Relaxed structures from a DFT study of Ga on As's site at the Ga core of the 30° Shockley partial in GaAs (F-43m)

They can include metastable forms and reference structures, such as a clean host or a free molecule. Learned potentials proposed many of the starting structures, and made any amorphous part.

The defect in the perfect supercell (As287Ga289, charge +2), relaxed in r2SCAN:
576
Lattice="20.8284 -19.6372 0 20.8284 19.6372 0 0 0 16.0337" pbc="T T T"
As 20.827 -17.181 0.002
Ga 23.146 -16.363 0.001
As 16.201 -13.908 0.002
As 23.143 -13.909 0.001
Ga 18.517 -13.091 0.002
Ga 25.459 -13.091 0.001
As 11.574 -10.637 0.001
As 18.517 -10.636 0.001
As 25.459 -10.635 0.001
Ga 13.888 -9.82 0.001
Ga 20.832 -9.818 0.001
Ga 27.774 -9.816 0.003
As 13.888 -7.364 0.001
As 20.832 -7.364 0.001
As 27.776 -7.36 0.002
Ga 9.259 -6.548 0.001
Ga 16.203 -6.547 0.001
Ga 23.146 -6.545 0.002
Ga 30.089 -6.525 0.011
As 9.258 -4.092 0.001
As 16.202 -4.091 0.001
As 23.148 -4.091 0.002
As 30.098 -4.074 0.03
As 37.01 -4.097 0.009
Ga 4.631 -3.273 -0.001
Ga 11.572 -3.275 0
Ga 18.516 -3.274 0.001
Ga 25.463 -3.272 0.004
Ga 32.457 -3.288 0.039
As 4.627 -0.819 0.001
As 11.571 -0.819 0.001
As 18.515 -0.818 0.001
As 25.459 -0.818 0.005
As 32.385 -0.815 0.04
As 39.336 -0.817 0.006
Ga 0.007 0.004 0.001
Ga 6.944 -0.001 0
Ga 13.885 -0.003 0
Ga 20.829 -0.001 0.002
Ga 27.773 0 0.009
Ga 34.695 0 0.02
As 6.942 2.455 0.001
As 13.885 2.455 0
As 20.83 2.454 0.001
As 27.773 2.454 0.005
As 34.713 2.457 0.005
Ga 9.257 3.27 0
Ga 16.2 3.269 -0.001
Ga 23.144 3.272 0.002
Ga 30.086 3.269 0.005
Ga 37.028 3.274 0.006
As 9.256 5.729 0.001
As 23.145 5.726 0.001
As 30.088 5.726 0.002
Ga 11.571 6.539 -0.001
Ga 25.458 6.545 0.001
Ga 32.4 6.544 0.003
As 11.57 9.007 0.002
As 25.459 8.999 0
Ga 27.773 9.817 0.001
As 27.774 12.272 0
Ga 23.147 13.089 -0.001
As 23.142 15.544 -0.001
Ga 19.673 -16.361 2.008
As 19.673 -13.908 2.006
As 26.613 -13.91 2.006
Ga 15.045 -13.09 2.007
Ga 21.988 -13.09 2.006
As 15.046 -10.635 2.005
As 21.988 -10.636 2.005
As 28.928 -10.637 2.006
Ga 10.416 -9.82 2.005
Ga 17.36 -9.818 2.005
Ga 24.302 -9.818 2.006
Ga 31.238 -9.816 2.01
As 10.417 -7.365 2.005
As 17.36 -7.363 2.005
As 24.302 -7.364 2.005
As 31.243 -7.361 2.008
Ga 12.731 -6.547 2.005
Ga 19.675 -6.545 2.005
Ga 26.616 -6.543 2.008
Ga 33.552 -6.533 2.012
As 5.786 -4.093 2.004
As 12.73 -4.091 2.005
As 19.674 -4.091 2.005
As 26.608 -4.09 2.014
Ga 8.101 -3.274 2.004
Ga 15.044 -3.275 2.005
Ga 21.988 -3.272 2.006
Ga 28.919 -3.268 2.022
Ga 35.858 -3.269 2.023
As 1.155 -0.818 2.006
As 8.099 -0.819 2.005
As 15.043 -0.818 2.005
As 21.987 -0.819 2.007
As 28.926 -0.815 2.018
As 35.869 -0.816 2.012
Ga 3.473 0.002 2.005
Ga 10.414 -0.002 2.004
Ga 17.357 -0.002 2.004
Ga 24.3 0.001 2.007
Ga 31.233 0.019 2.03
Ga 38.182 0.005 2.014
As 3.47 2.455 2.006
As 10.413 2.455 2.005
As 17.358 2.455 2.003
As 24.301 2.454 2.007
As 31.239 2.47 2.018
As 38.186 2.458 2.008
Ga 5.786 3.273 2.006
Ga 12.727 3.269 2.003
Ga 19.673 3.271 2.004
Ga 26.614 3.274 2.008
Ga 33.555 3.276 2.011
As 12.727 5.729 2.004
As 19.674 5.726 2.003
As 26.615 5.727 2.007
As 33.559 5.73 2.007
Ga 8.098 6.545 2.007
Ga 15.04 6.542 1.997
Ga 21.988 6.544 2.004
Ga 28.929 6.545 2.006
As 15.044 9.006 1.999
As 21.988 8.999 2.003
As 28.931 9 2.005
Ga 17.361 9.815 1.999
Ga 24.303 9.817 2.004
As 17.36 12.271 2.003
As 24.302 12.271 2.003
Ga 19.675 13.088 2
Ga 26.617 13.089 2.004
As 19.667 15.543 2.005
Ga 21.988 16.368 1.999
As 33.546 -4.081 2.071
As 20.83 -17.18 4.01
Ga 23.144 -16.362 4.01
As 16.202 -13.907 4.011
As 23.144 -13.909 4.01
Ga 18.516 -13.089 4.01
Ga 25.457 -13.091 4.01
As 11.574 -10.635 4.01
As 18.517 -10.635 4.009
As 25.457 -10.637 4.01
Ga 13.889 -9.818 4.01
Ga 20.831 -9.818 4.01
Ga 27.77 -9.818 4.01
As 13.889 -7.363 4.009
As 20.831 -7.364 4.009
As 27.771 -7.364 4.011
Ga 9.259 -6.548 4.009
Ga 16.203 -6.546 4.009
Ga 23.144 -6.545 4.01
Ga 30.083 -6.543 4.013
As 9.257 -4.093 4.009
As 16.202 -4.09 4.01
As 23.14 -4.092 4.013
As 30.082 -4.089 4.021
As 37.036 -4.093 4.01
Ga 4.629 -3.272 4.005
Ga 11.571 -3.275 4.008
Ga 18.516 -3.273 4.01
Ga 25.45 -3.269 4.016
Ga 32.391 -3.264 4.047
As 4.627 -0.819 4.009
As 11.57 -0.819 4.009
As 18.515 -0.817 4.009
As 25.455 -0.817 4.016
As 32.397 -0.811 4.025
As 39.344 -0.816 4.011
Ga 0.001 0.004 4.011
Ga 6.942 -0.001 4.009
Ga 13.884 -0.002 4.008
Ga 20.829 0 4.01
Ga 27.765 0.005 4.017
Ga 34.711 0.005 4.017
As 6.941 2.453 4.009
As 13.884 2.455 4.008
As 20.829 2.454 4.009
As 27.77 2.458 4.016
As 34.715 2.458 4.013
Ga 9.255 3.271 4.009
Ga 16.198 3.271 4.004
Ga 23.143 3.273 4.01
Ga 30.079 3.284 4.02
Ga 37.029 3.277 4.012
As 9.256 5.726 4.009
As 16.2 5.729 4.003
As 23.144 5.726 4.009
As 30.086 5.735 4.014
Ga 11.569 6.543 4.009
Ga 18.516 6.543 4.005
Ga 25.458 6.545 4.01
Ga 32.401 6.548 4.012
As 11.572 8.999 4.008
As 18.517 8.998 4.004
As 25.459 8.999 4.009
Ga 13.884 9.814 4.005
Ga 20.832 9.816 4.005
Ga 27.773 9.816 4.009
As 13.89 12.268 4.003
As 20.831 12.271 4.005
As 27.774 12.271 4.008
Ga 16.202 13.09 4.006
Ga 23.146 13.09 4.006
As 23.141 15.544 4.005
Ga 18.518 16.368 4.01
Ga 19.673 -16.361 6.014
As 19.673 -13.908 6.013
As 26.614 -13.91 6.013
Ga 15.045 -13.088 6.014
Ga 21.987 -13.09 6.013
As 15.046 -10.635 6.014
As 21.987 -10.636 6.013
As 28.929 -10.638 6.012
Ga 10.417 -9.82 6.014
Ga 17.36 -9.817 6.013
Ga 24.3 -9.819 6.013
As 10.417 -7.364 6.014
As 17.36 -7.363 6.014
As 24.3 -7.365 6.014
As 31.244 -7.366 6.011
Ga 12.731 -6.547 6.013
Ga 19.675 -6.545 6.014
Ga 26.612 -6.547 6.014
Ga 33.557 -6.55 6.003
As 5.783 -4.093 6.011
As 12.729 -4.091 6.013
As 19.672 -4.09 6.016
As 26.61 -4.092 6.018
As 33.565 -4.097 6.015
Ga 8.099 -3.274 6.012
Ga 15.043 -3.274 6.013
Ga 21.985 -3.271 6.017
Ga 28.918 -3.271 6.017
Ga 35.875 -3.271 6.009
As 1.159 -0.817 6.013
As 8.098 -0.82 6.013
As 15.042 -0.818 6.013
As 21.985 -0.818 6.017
As 28.928 -0.817 6.021
As 35.874 -0.817 6.014
Ga 3.473 0.002 6.013
Ga 10.412 -0.002 6.013
Ga 17.356 -0.001 6.012
Ga 24.297 0.002 6.018
Ga 31.238 0.011 6.021
Ga 38.187 0.004 6.014
As 3.472 2.455 6.013
As 10.412 2.452 6.013
As 17.357 2.456 6.011
As 24.299 2.455 6.017
As 31.243 2.462 6.021
As 38.187 2.457 6.014
Ga 5.786 3.273 6.013
Ga 12.726 3.269 6.012
Ga 19.672 3.271 6.012
Ga 26.612 3.275 6.018
Ga 33.557 3.277 6.016
As 12.728 5.725 6.011
As 19.673 5.726 6.01
As 26.615 5.728 6.017
As 33.559 5.73 6.015
Ga 8.098 6.544 6.012
Ga 15.042 6.539 6.008
Ga 21.987 6.545 6.012
Ga 28.927 6.547 6.019
As 15.047 8.993 6.004
As 21.988 8.999 6.01
As 28.93 9.001 6.016
Ga 10.412 9.817 6.011
Ga 17.36 9.814 6.007
Ga 24.302 9.817 6.012
As 17.363 12.269 6.006
As 24.302 12.272 6.011
Ga 19.676 13.09 6.008
Ga 26.616 13.089 6.012
As 19.679 15.544 6.008
Ga 21.99 16.367 6.01
As 20.83 -17.181 8.017
Ga 23.144 -16.362 8.016
As 16.203 -13.907 8.018
As 23.144 -13.909 8.017
Ga 18.517 -13.089 8.017
Ga 25.457 -13.092 8.016
As 11.574 -10.637 8.019
As 18.517 -10.635 8.018
As 25.458 -10.638 8.017
Ga 13.888 -9.819 8.018
Ga 20.832 -9.817 8.017
Ga 27.77 -9.82 8.014
As 13.888 -7.364 8.018
As 20.831 -7.363 8.018
As 27.772 -7.365 8.016
Ga 9.258 -6.548 8.017
Ga 16.203 -6.546 8.018
Ga 23.145 -6.545 8.018
Ga 30.084 -6.549 8.012
As 9.256 -4.093 8.017
As 16.201 -4.091 8.019
As 23.144 -4.092 8.022
As 30.085 -4.093 8.018
As 37.042 -4.095 8.003
Ga 4.631 -3.272 8.017
Ga 11.57 -3.275 8.017
Ga 18.514 -3.272 8.019
Ga 25.457 -3.27 8.021
Ga 32.392 -3.268 7.981
As 4.628 -0.819 8.017
As 11.57 -0.82 8.017
As 18.514 -0.817 8.018
As 25.457 -0.818 8.023
As 32.402 -0.817 8.022
As 39.346 -0.817 8.015
Ga 0.002 0.004 8.015
Ga 6.942 -0.001 8.017
Ga 13.884 -0.003 8.017
Ga 20.827 0 8.02
Ga 27.769 0.002 8.021
Ga 34.715 0.004 8.015
As 6.942 2.453 8.017
As 13.884 2.453 8.016
As 20.828 2.454 8.018
As 27.771 2.455 8.024
As 34.716 2.457 8.018
Ga 9.255 3.27 8.016
Ga 16.199 3.268 8.016
Ga 23.142 3.273 8.02
Ga 30.083 3.272 8.023
Ga 37.03 3.277 8.016
As 9.256 5.725 8.015
As 16.202 5.724 8.012
As 23.143 5.727 8.018
As 30.088 5.728 8.024
Ga 11.569 6.542 8.013
Ga 18.517 6.542 8.014
Ga 25.457 6.546 8.02
Ga 32.401 6.546 8.019
As 11.572 8.997 8.012
As 18.519 8.996 8.011
As 25.458 9 8.017
Ga 13.887 9.808 8.004
Ga 20.833 9.816 8.014
Ga 27.772 9.818 8.019
As 13.894 12.26 7.997
As 20.833 12.27 8.011
As 27.772 12.273 8.018
Ga 16.205 13.087 8.007
Ga 23.147 13.09 8.015
As 23.144 15.544 8.014
Ga 18.522 16.367 8.008
Ga 19.674 -16.361 10.019
As 19.674 -13.908 10.021
As 26.614 -13.911 10.02
Ga 15.045 -13.092 10.021
Ga 21.989 -13.09 10.021
As 15.046 -10.637 10.022
As 21.988 -10.636 10.022
As 28.928 -10.639 10.018
Ga 10.416 -9.821 10.022
Ga 17.36 -9.819 10.021
Ga 24.303 -9.818 10.02
As 10.416 -7.365 10.022
As 17.36 -7.364 10.023
As 24.302 -7.364 10.022
As 31.245 -7.365 10.016
Ga 33.56 -6.555 9.987
Ga 12.73 -6.548 10.022
Ga 19.674 -6.545 10.022
Ga 26.616 -6.546 10.019
As 5.785 -4.092 10.021
As 12.728 -4.092 10.022
As 19.674 -4.091 10.024
As 26.618 -4.093 10.028
As 33.567 -4.1 9.954
Ga 8.1 -3.275 10.022
Ga 15.042 -3.275 10.022
Ga 21.988 -3.272 10.025
Ga 28.933 -3.271 10.018
Ga 35.876 -3.271 9.992
As 1.156 -0.818 10.02
As 8.098 -0.82 10.022
As 15.042 -0.819 10.022
As 21.986 -0.818 10.024
As 28.931 -0.82 10.03
As 35.873 -0.818 10.019
Ga 3.474 0.002 10.021
Ga 10.413 -0.003 10.021
Ga 17.356 -0.002 10.023
Ga 24.299 0.001 10.027
Ga 31.243 -0.007 10.023
Ga 38.186 0.005 10.013
As 3.471 2.455 10.021
As 10.413 2.453 10.021
As 17.357 2.454 10.021
As 24.3 2.454 10.024
As 31.246 2.452 10.031
As 38.188 2.457 10.02
Ga 5.786 3.272 10.02
Ga 12.727 3.268 10.021
Ga 19.672 3.271 10.022
Ga 26.613 3.273 10.027
Ga 33.557 3.273 10.021
As 12.728 5.726 10.018
As 19.673 5.726 10.02
As 26.615 5.727 10.024
As 33.559 5.728 10.024
Ga 8.099 6.543 10.018
Ga 15.044 6.533 10.016
Ga 21.987 6.544 10.021
Ga 28.928 6.544 10.026
As 15.051 8.991 10.005
As 21.988 8.999 10.019
As 28.93 8.999 10.024
Ga 10.411 9.816 10.011
Ga 17.365 9.812 10.014
Ga 24.302 9.817 10.021
As 17.367 12.266 10.008
As 24.302 12.272 10.02
Ga 19.68 13.086 10.015
Ga 26.616 13.09 10.021
As 19.677 15.541 10.011
Ga 21.994 16.367 10.02
As 20.828 -17.181 12.025
Ga 23.147 -16.363 12.025
As 16.201 -13.909 12.027
As 23.144 -13.909 12.026
Ga 18.517 -13.092 12.025
Ga 25.46 -13.091 12.024
As 11.574 -10.638 12.027
As 18.517 -10.637 12.026
As 25.459 -10.636 12.025
Ga 13.888 -9.82 12.026
Ga 20.832 -9.819 12.025
Ga 27.773 -9.819 12.021
As 13.888 -7.365 12.026
As 20.832 -7.364 12.027
As 27.772 -7.364 12.025
Ga 9.258 -6.548 12.026
Ga 16.202 -6.547 12.026
Ga 23.147 -6.545 12.027
Ga 30.085 -6.541 12.015
As 9.257 -4.092 12.026
As 16.201 -4.091 12.027
As 23.148 -4.091 12.03
As 30.11 -4.087 12.031
As 37.033 -4.103 11.998
Ga 4.631 -3.273 12.026
Ga 11.571 -3.276 12.026
Ga 18.515 -3.274 12.027
Ga 25.464 -3.272 12.032
Ga 32.469 -3.325 11.963
As 4.627 -0.819 12.026
As 11.571 -0.819 12.026
As 18.515 -0.818 12.027
As 25.459 -0.818 12.031
As 32.404 -0.845 12.036
As 39.338 -0.818 12.022
Ga 0.007 0.004 12.024
Ga 6.944 -0.001 12.026
Ga 13.885 -0.003 12.026
Ga 20.829 0 12.028
Ga 27.773 -0.001 12.035
Ga 34.706 0 12.015
As 6.942 2.455 12.025
As 13.885 2.455 12.025
As 20.829 2.454 12.026
As 27.772 2.453 12.031
As 34.714 2.456 12.028
Ga 9.257 3.269 12.025
Ga 16.2 3.269 12.026
Ga 23.143 3.272 12.028
Ga 30.086 3.267 12.033
Ga 37.029 3.273 12.023
As 9.256 5.728 12.024
As 16.202 5.727 12.023
As 23.144 5.726 12.026
As 30.088 5.724 12.03
Ga 11.57 6.536 12.022
Ga 18.518 6.543 12.024
Ga 25.458 6.545 12.028
Ga 32.401 6.543 12.027
As 11.571 9.002 12.018
As 18.518 8.998 12.021
As 25.459 8.999 12.026
Ga 13.89 9.785 12.01
Ga 20.833 9.816 12.023
Ga 27.773 9.817 12.027
As 13.901 12.257 11.987
As 20.832 12.271 12.022
As 27.773 12.272 12.026
Ga 16.216 13.076 12.012
Ga 23.147 13.089 12.024
As 23.142 15.544 12.024
Ga 18.539 16.371 12.017
Ga 19.675 -16.367 14.03
As 19.67 -13.911 14.03
As 26.616 -13.906 14.03
Ga 15.044 -13.093 14.031
Ga 21.988 -13.093 14.03
As 15.045 -10.637 14.031
As 21.987 -10.637 14.03
As 28.929 -10.629 14.029
Ga 10.416 -9.821 14.031
Ga 17.36 -9.82 14.03
Ga 24.303 -9.819 14.03
As 10.416 -7.365 14.03
As 17.36 -7.364 14.03
As 24.304 -7.364 14.031
As 31.244 -7.344 14.029
Ga 33.583 -6.599 13.981
Ga 12.73 -6.548 14.03
Ga 19.674 -6.546 14.031
Ga 26.619 -6.543 14.032
As 5.786 -4.092 14.03
As 12.729 -4.092 14.03
As 19.674 -4.091 14.031
As 26.63 -4.09 14.034
Ga 8.101 -3.275 14.03
Ga 15.043 -3.275 14.03
Ga 21.988 -3.273 14.032
Ga 28.954 -3.274 14.045
Ga 35.946 -3.265 14.005
As 1.155 -0.818 14.03
As 8.099 -0.819 14.03
As 15.043 -0.818 14.03
As 21.987 -0.819 14.032
As 28.933 -0.82 14.039
As 35.847 -0.818 14.035
Ga 3.476 0.002 14.03
Ga 10.414 -0.003 14.03
Ga 17.357 -0.002 14.03
Ga 24.301 0 14.034
Ga 31.252 -0.02 14.048
Ga 38.198 -0.002 14.03
As 31.246 2.443 14.036
As 3.472 2.457 14.03
As 10.413 2.455 14.03
As 17.358 2.454 14.029
As 24.301 2.454 14.032
As 38.178 2.454 14.031
Ga 5.79 3.274 14.03
Ga 12.728 3.268 14.029
Ga 19.673 3.271 14.03
Ga 26.614 3.272 14.034
Ga 33.555 3.27 14.034
As 12.729 5.73 14.028
As 19.674 5.726 14.028
As 26.615 5.726 14.032
As 33.558 5.726 14.032
Ga 8.105 6.544 14.029
Ga 15.044 6.538 14.027
Ga 21.988 6.544 14.03
Ga 28.929 6.544 14.032
As 15.047 9.005 14.024
As 21.988 8.999 14.028
As 28.93 8.999 14.031
Ga 10.422 9.808 14.026
Ga 17.366 9.814 14.025
Ga 24.303 9.817 14.029
As 17.361 12.271 14.025
As 24.302 12.272 14.029
Ga 19.678 13.084 14.026
Ga 26.617 13.089 14.03
As 19.667 15.541 14.027
Ga 21.992 16.366 14.029
Ga 33.495 -4.059 14.064
As 16.202 5.729 16.031
Ga 18.519 6.543 16.032
As 18.518 8.999 16.031
Ga 13.882 9.809 16.024
Ga 20.833 9.816 16.032
As 13.882 12.294 16.029
As 20.832 12.271 16.032
Ga 16.207 13.082 16.029
Ga 18.526 16.373 16.029
